Relaxed structures: amorphous Ta36Ba25Si24Zr15 oxide

A learned potential made each cell by melting and quenching, and DFT then relaxed it at 0 K.

A cell of the glass, with its volume free (Ba8O64Si8Ta12Zr5), relaxed in r2SCAN+rVV10:
97
Lattice="11.1417 0 0 0 11.1417 0 0 0 11.1417" pbc="T T T"
O 4.938 6.803 0.265
Ta 5.91 5.127 0.402
O 0.217 6.121 0.367
Ta 7.097 1.217 0.505
O 9.096 7.534 0.61
O 2.344 7.914 0.677
O 2.735 1.149 0.936
Ba 9.285 4.037 0.868
O 6.885 10.6 0.945
O 9.195 1.179 1.229
Si 1.35 6.849 1.316
O 7.382 5.548 1.383
O 2.232 5.556 1.806
Ba 9.254 9.451 2.033
O 5.081 4.674 2.103
O 6.856 1.984 2.272
Si 3.064 1.559 2.438
Ba 5.032 9.049 2.375
O 0.529 7.547 2.535
O 3.092 3.175 2.682
O 4.47 0.771 2.84
Ta 3.573 5.029 3.109
O 1.902 1.107 3.498
Si 5.871 1.395 3.455
O 9.327 4.263 3.473
O 4.691 6.645 3.641
O 7.203 8.849 3.706
Ba 9.144 1.67 3.949
O 0.584 3.392 4.044
O 6.737 0.227 4.132
Si 0.796 7.225 4.132
O 5.442 2.727 4.241
Ba 7.247 5.776 4.207
O 2.311 6.593 4.189
Si 10.529 4.439 4.541
O 10.97 5.989 4.509
O 9.509 10.368 4.555
Si 1.354 2.076 4.704
O 0.519 8.583 4.901
O 3.886 4.704 5.028
Ta 7.674 9.847 5.24
O 3.965 8.767 5.295
O 0.208 1.21 5.46
Ta 3.894 6.947 5.473
O 8.41 7.79 5.554
O 2.524 2.596 5.699
Ta 4.515 3.036 5.961
O 10.053 3.944 6.004
Zr 11.14 10.252 6.012
O 8.072 0.865 6.242
O 4.628 1.178 6.172
O 6.609 3.542 6.256
O 5.529 6.475 6.436
O 6.183 9.81 6.423
O 2.03 10.62 6.43
Zr 4.004 10.461 6.602
O 2.603 6.716 6.826
O 8.971 9.69 6.955
O 10.62 6.462 7.146
Ta 7.618 2.313 7.243
Ta 9.209 7.803 7.217
O 8.127 5.849 7.319
O 0.095 8.695 7.5
O 4.496 3.638 7.776
Ba 1.092 2.002 7.978
Zr 9.874 4.742 7.988
O 10.856 11.059 8
Ta 6.444 6.515 8.132
O 9.052 2.933 8.269
Zr 1.268 6.788 8.271
O 6.343 1.803 8.465
O 4.232 10.643 8.523
O 0.661 4.717 8.581
O 7.769 7.887 8.572
O 5.08 7.72 8.87
Ba 6.764 10.172 9.006
O 2.123 8.598 9.12
Ta 0.393 9.793 9.207
O 3.346 2.059 9.444
O 6.218 5.214 9.435
Ta 5.024 2.903 9.54
O 2.66 6.189 9.724
O 10.799 7.889 9.693
O 1.641 11.085 9.731
O 9.442 5.617 9.861
O 8.344 0.956 10.124
Ta 3.641 7.75 10.23
Zr 3.507 0.134 10.372
O 10.843 2.115 10.505
O 5.371 1.159 10.7
Si 10.048 6.865 10.712
O 10.363 10.49 10.682
Si 9.848 0.918 10.843
O 4.291 4.069 10.818
Ba 1.805 3.782 10.948
O 6.72 3.261 10.995
O 4.209 9.502 11.002

A cell of the glass, with its volume free (Ba9O65Si8Ta12Zr5), relaxed in r2SCAN+rVV10:
99
Lattice="11.3887 0 0 0 11.3887 0 0 0 11.3887" pbc="T T T"
O 5.017 10.707 0.019
O 8.793 6.697 0.337
Ta 1.356 1.396 0.562
O 0.333 3.051 0.584
O 2.242 4.844 0.728
O 1.262 9.353 0.673
Ta 4.569 1.18 0.856
O 2.913 0.088 0.967
O 11.167 5.631 1.003
Zr 3.411 9.335 0.987
O 0.027 0.057 1.132
Zr 8.53 8.583 1.131
Si 0.808 4.436 1.304
O 2.791 7.213 1.408
O 7.099 4.608 1.574
Ba 4.556 4.504 1.845
O 6.187 0.804 1.88
Ba 8.539 2.32 1.905
O 10.173 9.212 2.019
O 4.872 8.655 2.094
O 4 2.096 2.439
O 7.334 9.83 2.387
O 1.48 1.685 2.484
O 7.83 7.437 2.726
Zr 0.489 9.964 2.735
O 0.906 4.3 2.958
O 9.452 4.899 2.984
Si 6.787 11.218 3.034
Ta 7.454 5.541 3.134
O 2.616 9.845 3.147
O 5.698 6.298 3.494
Zr 6.095 8.404 3.587
O 10.333 2.463 3.698
O 7.912 0.612 3.83
Ta 2.556 2.344 3.88
Ba 2.766 6.767 3.956
O 5.629 10.613 4.032
O 0.553 8.382 4.114
O 11.364 11.346 4.106
Ta 10.704 4.362 4.165
O 3.336 3.968 4.333
O 7.156 4.108 4.366
Si 11.02 1.393 4.72
O 3.338 1.032 4.939
Zr 3.685 10.302 4.891
O 0.046 6.024 5.026
O 8.349 6.147 4.968
O 4.462 8.425 5.021
O 0.967 2.314 5.145
Si 11.273 7.644 5.365
O 7.208 8.554 5.518
O 9.781 8.203 5.685
O 9.93 3.966 5.859
Si 8.352 7.485 5.919
O 10.141 1.205 6.08
Ba 7.711 11.163 6.196
Ta 7.668 4.688 6.275
O 2.214 9.917 6.255
Ba 4.992 2.693 6.38
O 7.598 2.661 6.383
O 5.947 5.13 6.621
O 4.918 11.043 6.698
O 0.662 7.794 6.778
O 8.019 6.718 7.294
Ta 9.45 2.579 7.405
Ba 5.449 7.605 7.561
Ba 1.561 1.105 7.809
Ta 1.955 8.876 7.842
Ba 0.751 5.191 7.915
O 8.597 4.201 7.976
O 2.928 7.323 8.031
O 11.088 2.822 8.203
O 2.835 3.44 8.336
Si 4.59 11.06 8.292
O 8.701 1.083 8.432
O 3.3 10.113 8.586
O 4.288 1.169 8.836
O 5.676 3.514 8.812
O 5.883 10.241 8.96
O 0.69 9.568 9.106
O 10.131 5.681 9.512
Ta 4.122 3.254 9.685
Si 8.674 0.964 10.078
O 1.126 6.73 10.248
O 0.985 0.484 10.263
Ba 7.615 4.647 10.268
O 4.068 5.152 10.402
Si 6.379 10.389 10.535
O 9.734 11.174 10.471
O 7.229 0.377 10.566
O 8.863 2.394 10.742
O 3.724 8.165 10.666
O 10.242 8.604 10.81
Ta 11.379 10.225 10.831
Ta 10.535 6.685 10.929
Ta 2.821 6.548 11.028
O 7.219 9.122 11.008
O 2.971 2.235 11.149
O 5.35 2.651 11.356

A cell of the glass, with its volume free (Ba8O64Si8Ta12Zr5), relaxed in r2SCAN+rVV10:
97
Lattice="11.4045 0 0 0 11.4045 0 0 0 11.4045" pbc="T T T"
Ta 0.314 2.773 0.162
O 10.379 1.363 0.271
O 3.897 6.661 0.531
Ba 3.431 3.93 0.658
O 0.703 4.537 0.845
Zr 1.28 9.572 0.768
O 6.485 11.023 0.842
O 2.348 11.369 0.797
Ta 0.045 6.451 1.017
O 7.944 5.984 1.279
O 11.19 8.312 1.573
O 1.057 2.011 1.939
O 2.955 8.783 1.916
Si 3.47 7.266 1.998
O 9.255 3.732 2.135
Si 1.722 0.495 2.188
O 6.931 2.247 2.257
Ta 7.251 0.38 2.384
O 0.56 10.742 2.414
O 8.999 0.144 2.593
O 2.236 6.335 2.619
O 4.445 3.04 2.664
Ta 8.669 5.366 2.808
O 10.406 6.178 2.756
O 4.764 7.143 2.969
O 6.56 4.682 3.14
Si 5.928 3.157 3.193
O 2.652 0.424 3.486
Ba 10.517 2.339 3.834
O 7.61 6.831 3.975
Ba 11.029 8.943 4.012
O 6.506 11.116 3.982
Ba 4.114 9.854 4.333
O 1.18 4.365 4.408
Ta 5.733 6.109 4.381
O 3.953 5.219 4.546
Ta 2.198 5.834 4.557
O 5.991 2.752 4.759
Ba 3.137 2.388 4.908
O 8.952 4.417 4.929
O 8.718 9.709 4.948
O 1.939 7.862 4.994
O 8.339 1.594 5.102
O 5.709 7.685 5.396
Zr 7.76 8.062 5.659
Ta 7.754 11.248 5.663
O 6.38 5.089 5.905
O 9.494 6.936 5.896
Zr 7.369 3.129 6.188
Si 9.493 5.345 6.193
O 3.959 0.236 6.275
O 6.658 9.83 6.465
O 2.198 6.015 6.554
O 6.481 1.101 6.765
O 10.907 4.801 6.766
O 3.62 3.808 6.894
Ta 2.199 8.029 6.975
O 3.797 8.94 7.112
O 9.011 11.327 7.117
O 0.929 9.238 7.325
Si 5.012 0.627 7.385
O 0.855 2.138 7.381
O 8.404 4.935 7.356
O 9.495 2.528 7.504
O 7.239 7.468 7.608
O 4.833 6.154 7.905
Ta 11.348 3.501 8.122
O 6.371 3.564 8.149
Ta 3.18 5.023 8.069
Ta 6.659 5.652 8.072
Zr 5.702 8.91 8.142
Si 9.245 1.089 8.221
O 4.381 1.825 8.3
O 5.26 10.946 8.599
O 1.46 4.488 8.752
O 2.476 7.06 8.768
Ba 1.884 0.105 8.863
O 10.479 0.605 9.174
O 7.971 1.267 9.201
Si 5.236 2.884 9.182
O 7.084 9.555 9.454
O 4.212 4.109 9.574
O 7.08 5.739 9.829
O 4.926 8.07 9.813
O 10.676 3.396 9.963
Zr 6.842 11.363 10.231
Ta 3.181 7.745 10.401
O 2.628 9.475 10.433
O 5.856 2.148 10.473
O 1.741 2.288 10.623
Si 10.208 0.037 10.728
O 11.382 10.354 10.827
O 8.749 10.825 10.949
Ba 8.181 3.723 11.076
Ba 8.264 7.977 11.081
O 10.212 6.287 11.154
O 1.47 7.324 11.4

A cell of the glass, with its volume free (Ba8O64Si8Ta12Zr5), relaxed in r2SCAN+rVV10:
97
Lattice="11.3435 0 0 0 11.3435 0 0 0 11.3435" pbc="T T T"
Ta 7.104 3.611 0.119
O 8.972 9.218 0.059
Ta 1.734 5.112 0.438
O 9.34 6.648 0.427
O 2.695 10.374 0.392
O 3.575 5.712 0.748
Ta 9.029 11.167 0.68
Ba 5.335 11.257 0.751
O 0.599 6.428 1.034
Zr 10.912 8.271 1.013
O 6.419 2.278 1.204
O 7.255 5.064 1.325
O 8.914 1.342 1.84
O 1.797 3.925 1.825
O 7.445 7.774 1.763
Ba 0.215 1.876 1.975
Ta 8.702 6.145 2.11
O 10.043 10.053 2.116
Ba 5.015 7.053 2.241
O 1.141 8.87 2.188
O 7.436 10.675 2.291
O 4.336 9.489 2.362
Ta 2.572 10.096 2.385
O 2.445 0.578 2.581
O 9.789 4.618 2.721
O 9.928 7.511 2.858
Zr 8.515 9.141 3.046
Zr 7.268 1.407 3.196
O 5.398 0.992 3.354
Ba 3.646 2.945 3.621
O 7.726 3.331 3.771
O 3.104 6.039 3.843
O 7.782 6.433 3.935
Si 9.256 3.732 3.99
O 10.097 2.369 4.296
O 2.66 9.759 4.37
O 0.454 0.154 4.534
O 1.36 2.85 4.691
Ba 0.467 6.55 4.729
O 8.481 9.462 4.963
O 5.757 5.046 5.06
O 5.58 7.489 5.089
Si 6.763 6.338 5.167
O 7.387 0.875 5.256
O 9.672 4.723 5.274
Ba 5.337 10.327 5.276
Ta 3.986 6.066 5.433
Ta 0.216 1.804 5.566
Ta 1.492 10.341 5.677
O 0.173 9.051 5.826
O 3.494 4.471 6.139
O 2.969 7.348 6.418
O 9.753 0.554 6.493
Si 8.289 1.28 6.519
O 4.211 1.579 6.613
O 8.376 2.944 6.628
Si 9.627 3.999 6.743
O 7.372 6.225 6.673
Zr 9.6 9.515 6.669
O 1.397 0.737 6.778
O 3.025 10.296 6.914
O 10.927 3.075 6.977
O 9.617 7.536 6.983
Ba 5.674 3.611 7.369
O 0.924 5.772 7.382
Si 8.611 6.524 7.719
O 7.823 9.675 7.707
Ta 3.299 0.625 7.842
O 9.322 5.051 7.907
O 7.647 1.04 8.005
O 5.282 11.01 8.027
Ta 2.224 6.714 8.123
O 4.218 5.934 8.408
O 1.456 8.422 8.423
O 10.632 10.038 8.394
O 2.284 2.228 8.613
Ta 6.893 10.728 8.89
O 8.074 7.001 9.143
Ba 10.275 1.672 9.225
Si 0.559 9.514 9.22
O 1.495 10.882 9.375
O 3.812 0.452 9.807
O 2.39 6.173 10.012
Si 2.148 2.848 10.088
O 5.892 4.201 10.093
O 6.438 9.394 10.213
Ta 4.405 5.557 10.277
O 7.788 0.234 10.542
O 3.405 3.749 10.531
O 0.871 3.809 10.478
Si 2.426 0.09 10.591
O 8.656 3.169 10.698
O 0.292 8.898 10.661
O 5.66 6.813 10.908
Zr 7.57 7.835 10.874
O 1.891 1.547 11.106
O 10.619 0.345 11.306

A cell of the glass, with its volume free (Ba9O65Si8Ta12Zr5), relaxed in r2SCAN+rVV10:
99
Lattice="11.5006 0 0 0 11.5006 0 0 0 11.5006" pbc="T T T"
O 8.375 6.871 0.066
O 10.263 9.618 0.109
O 0.645 0.092 0.171
O 1.459 3.591 0.154
O 2.776 6.465 0.518
O 5.847 5.599 0.62
Ba 7.387 10.252 0.728
O 9.633 1.656 1.106
Zr 0.317 2.036 1.124
O 4.602 2.915 1.12
Ta 3.828 1.144 1.327
O 5.67 0.541 1.612
Si 8.938 6.702 1.61
Si 10.845 9.091 1.605
O 10.282 7.573 1.668
Ba 3.446 8.603 1.675
O 2.162 1.831 2.019
O 0.866 9.229 1.984
O 9.317 5.197 2.113
O 11.479 3.727 2.22
Ba 2.633 4.518 2.225
O 9.873 10.053 2.498
O 7.753 7.216 2.575
Ba 7.552 2.965 2.714
O 3.636 11.256 2.719
O 7.724 0.247 3.101
Si 10.534 4.663 3.112
O 5.891 9.408 3.096
O 11.019 1.14 3.341
O 4.443 6.861 3.377
Zr 5.568 11.394 3.65
O 11.363 5.921 3.72
Ta 9.472 11.493 3.688
Zr 6.376 7.704 3.911
O 4.664 4.358 4.106
O 5.385 1.859 4.213
O 9.872 3.721 4.256
Ba 1.622 10.355 4.338
Si 4.341 5.87 4.663
O 1.05 3.838 4.909
Ta 11.404 2.387 5.021
Si 5.475 3.241 5.095
O 9.569 10.273 5.13
O 9.158 1.24 5.239
O 6.998 3.735 5.153
O 1.164 7.904 5.216
Ta 0.943 6.111 5.331
O 4.291 10.745 5.314
O 2.917 5.798 5.436
O 1.138 1.077 5.471
O 7.458 8.212 5.473
O 5.536 6.464 5.584
O 6.814 10.994 5.682
O 4.703 3.244 6.493
Si 5.409 10.68 6.48
Ta 8.79 11.368 6.604
O 10.794 2.61 6.798
O 11.452 5.9 6.834
Ba 8.802 4.309 6.879
Ba 2.918 1.661 7.184
O 5.516 9.271 7.323
Ta 7.438 8.218 7.352
O 10.4 0.219 7.472
O 5.177 0.371 7.57
O 8.584 6.838 7.69
O 8.504 9.689 7.728
O 7.711 0.921 7.818
Ba 4.694 5.376 7.82
O 3.216 10.429 8.534
Ta 11.002 1.72 8.592
O 0.826 3.269 8.57
Ba 10.893 7.434 8.897
O 1.175 0.787 9.009
O 9.296 2.641 9.009
O 6.419 7.728 9.011
Ta 6.33 0.778 9.104
O 3.807 7.17 9.543
Zr 4.686 9.034 9.455
O 5.466 2.356 9.565
O 6.504 5.182 9.663
O 1.591 5.872 9.695
O 0.541 9.849 9.812
O 5.837 10.651 9.93
O 10.09 0.304 10.006
Ta 2.221 10.896 10.02
Ta 0.555 4.274 10.139
O 10.499 5.206 10.171
O 3.833 4.68 10.294
Si 3.014 6.099 10.497
O 7.631 0.818 10.592
O 11.014 2.508 10.677
Ta 6.624 6.707 10.831
Si 11.058 10.768 10.766
Ta 8.95 2.142 10.891
O 3.191 9.493 10.865
Zr 5.559 3.835 11.029
O 3.314 0.664 11.091
O 5.685 8.298 11.339
O 7.626 3.332 11.491

A cell of the glass, with its volume free (Ba8O64Si8Ta12Zr5), relaxed in r2SCAN+rVV10:
97
Lattice="11.298 0 0 0 11.298 0 0 0 11.298" pbc="T T T"
Si 3.16 9.363 0.016
O 5.897 6.365 0.277
O 1.929 10.328 0.278
Ta 5.782 0.263 0.477
O 3.044 4.955 0.486
Zr 10.174 4.769 0.958
O 3.225 8.017 1.014
O 7.235 1.525 1.148
O 9.43 2.841 1.132
O 1.984 2.758 1.262
Ba 5.765 3.906 1.274
O 7.842 8.346 1.26
O 0.754 5.82 1.545
O 8.067 5.595 1.553
O 9.788 9.995 1.627
Si 8.337 2.189 2.147
O 5.304 0.113 2.235
O 10.049 7.222 2.269
Ba 0.921 11.249 2.339
Ta 2.499 4.365 2.351
O 1.155 8.325 2.557
Si 0.314 6.967 2.669
O 3.991 3.558 2.985
O 10.115 4.518 3.042
Ta 8.897 8.696 2.958
O 7.582 3.308 3.074
Ta 3.105 8.243 3.121
O 8.944 1.085 3.205
O 2.965 6.141 3.216
O 3.25 10.102 3.199
O 5.035 8.216 3.45
O 7.61 10.09 3.488
Zr 8.157 5.276 3.602
O 1.39 4.076 3.875
O 7.89 7.397 3.95
Zr 5.205 10.437 4.121
O 6.243 5.389 4.168
O 0.358 6.377 4.186
O 10.201 9.344 4.205
Si 8.043 0.2 4.261
O 6.606 0.766 4.656
Ta 10.952 4.428 4.827
O 2.528 8.074 4.946
Ta 5.964 7.173 5.043
O 0.292 0.125 5.144
Ba 5.23 3.01 5.162
Zr 2.271 6.097 5.324
O 4.102 0.267 5.354
O 9.135 4.84 5.355
O 11.101 2.667 5.48
Si 10.433 10.318 5.529
O 5.851 9.134 5.622
O 8.962 11.113 5.551
O 4.384 6.505 5.814
Si 0.505 1.39 6.242
O 2.964 4.274 6.279
O 0.499 5.319 6.314
O 2.123 1.6 6.387
O 7.014 6.927 6.534
Si 3.402 0.643 6.776
O 10.64 9.522 6.866
O 2.286 6.486 7.523
O 11.071 1.047 7.594
O 4.581 1.518 7.571
Ba 4.109 8.502 7.608
Ba 8.327 8.846 7.611
O 5.209 4.195 7.672
O 2.984 10.693 7.654
Ba 8.098 4.961 7.8
O 9.97 6.902 7.814
Ta 3.349 4.804 8.005
Ta 0.143 5.925 8.239
O 7.211 2.327 8.546
O 10.534 4.365 8.454
Ta 5.453 2.623 8.913
Ba 0.853 10.304 9.001
O 3.465 3.276 9.316
O 1.801 4.883 9.334
O 4.186 6.188 9.393
O 6.883 6.776 9.43
Ba 9.848 2.121 9.551
O 0.566 6.984 9.913
O 2.896 8.493 9.935
O 1.25 1.653 10.023
O 6.007 4.3 10.034
Si 5.645 5.882 10.031
O 9.898 10.888 10.175
O 8.883 8.252 10.272
O 5.17 1.699 10.679
Ta 1.863 3.202 10.662
O 9.149 5.621 10.669
Zr 2.311 6.637 10.706
O 7.202 10.601 10.935
O 0.125 3.919 10.99
O 4.573 10.171 11.19
Ta 7.846 6.838 11.296
Ta 8.896 9.851 11.262
